Relaxed structures: Fm-3m Rh(100) on Cmce Ba2PdF6(100)

5 cells of Rh(100) on 1 of Ba2PdF6(100), with [031] along [001]; the film is strained by +2.4% and +2.3% in the plane and −2.0% along its normal. The learned potential PET-MAD placed the film on the substrate, for up to three pairs of terminations. DFT then relaxed up to 6 Å on each side of the interface, with the rest of the substrate held and the rest of the film rigid, and the same atoms of each slab alone.

The interface (Ba12F36Pd6Rh35), relaxed in r2SCAN+rVV10:
89
Lattice="6.1398 0 0 0 6.141 0 0 0 51.2" pbc="T T F"
F 1.495 1.486 6.655
F 4.655 4.646 6.66
Ba 0.005 3.067 7.878
Ba 3.072 6.137 7.878
F 5.14 1 9.224
F 1.003 5.144 9.219
F 2.086 2.078 9.281
F 4.071 4.059 9.288
Pd 0.001 0 10.633
Pd 3.074 3.067 10.662
F 5.154 0.982 12.047
F 2.084 2.089 12.047
F 4.056 4.052 12.047
F 0.986 5.159 12.047
Ba 3.07 0 13.377
Ba 0 3.071 13.377
F 1.535 1.502 14.907
F 4.605 1.568 14.907
F 1.535 4.573 14.907
F 4.605 4.639 14.907
Ba 0 0 16.436
Ba 3.07 3.071 16.436
F 4.056 0.982 17.765
F 0.986 2.089 17.765
F 5.154 4.052 17.765
F 2.084 5.159 17.765
Pd 3.07 0 19.169
Pd 0 3.071 19.169
F 4.056 0.982 20.573
F 0.986 2.089 20.573
F 5.154 4.052 20.573
F 2.084 5.159 20.573
Ba 0 0 21.902
Ba 3.07 3.071 21.902
F 1.535 1.502 23.432
F 4.605 1.568 23.432
F 1.535 4.573 23.432
F 4.605 4.639 23.432
Ba 3.07 0 24.961
Ba 0 3.071 24.961
F 5.155 0.989 26.317
F 2.099 2.105 26.279
F 4.065 4.061 26.301
F 0.979 5.162 26.314
Pd 0.001 0.008 27.726
Pd 3.072 3.078 27.695
F 5.131 1.054 29.099
F 2.082 2.121 29.108
F 4.041 4.024 29.13
F 1.018 5.109 29.098
Ba 3.074 0.013 30.354
Ba 0.002 3.086 30.438
F 1.032 0.978 31.476
F 5.128 5.208 31.479
Rh 1.28 0.676 33.534
Rh 4.888 5.577 33.532
Rh 3.709 1.923 33.617
Rh 2.458 4.327 33.619
Rh 0.015 3.124 33.684
Rh 3.084 0.054 35.343
Rh 5.536 1.245 35.36
Rh 1.86 2.491 35.39
Rh 4.307 3.757 35.389
Rh 0.632 5.003 35.362
Rh 1.237 0.67 37.233
Rh 3.703 1.889 37.223
Rh 0.014 3.125 37.222
Rh 2.465 4.362 37.224
Rh 4.931 5.581 37.233
Rh 3.084 0.055 39.086
Rh 5.54 1.283 39.086
Rh 1.856 2.511 39.086
Rh 4.312 3.74 39.086
Rh 0.628 4.968 39.086
Rh 1.242 0.67 40.943
Rh 3.698 1.898 40.943
Rh 0.014 3.127 40.943
Rh 2.47 4.355 40.943
Rh 4.926 5.583 40.943
Rh 3.083 0.055 42.802
Rh 5.539 1.283 42.802
Rh 1.855 2.511 42.802
Rh 4.311 3.739 42.802
Rh 0.628 4.967 42.802
Rh 1.245 0.669 44.549
Rh 3.701 1.897 44.549
Rh 0.017 3.125 44.549
Rh 2.473 4.354 44.549
Rh 4.929 5.582 44.549

The strained slab of Fm-3m Rh(100) alone (Rh35), relaxed in r2SCAN+rVV10:
35
Lattice="6.1398 0 0 0 6.141 0 0 0 24" pbc="T T F"
Rh 1.245 0.676 6.519
Rh 3.7 1.904 6.519
Rh 0.017 3.132 6.52
Rh 2.472 4.36 6.52
Rh 4.928 5.589 6.519
Rh 3.086 0.062 8.282
Rh 5.542 1.29 8.281
Rh 1.858 2.518 8.282
Rh 4.314 3.746 8.281
Rh 0.63 4.975 8.281
Rh 1.244 0.676 10.138
Rh 3.7 1.904 10.138
Rh 0.016 3.132 10.138
Rh 2.472 4.361 10.137
Rh 4.928 5.589 10.138
Rh 3.086 0.062 11.999
Rh 5.542 1.29 11.999
Rh 1.858 2.518 11.999
Rh 4.314 3.746 11.999
Rh 0.63 4.974 11.999
Rh 1.244 0.677 13.856
Rh 3.7 1.905 13.856
Rh 0.016 3.133 13.856
Rh 2.472 4.361 13.856
Rh 4.928 5.59 13.856
Rh 3.085 0.061 15.714
Rh 5.541 1.289 15.714
Rh 1.857 2.518 15.714
Rh 4.313 3.746 15.714
Rh 0.629 4.974 15.714
Rh 1.247 0.676 17.461
Rh 3.703 1.904 17.461
Rh 0.019 3.132 17.461
Rh 2.475 4.36 17.461
Rh 4.931 5.588 17.461
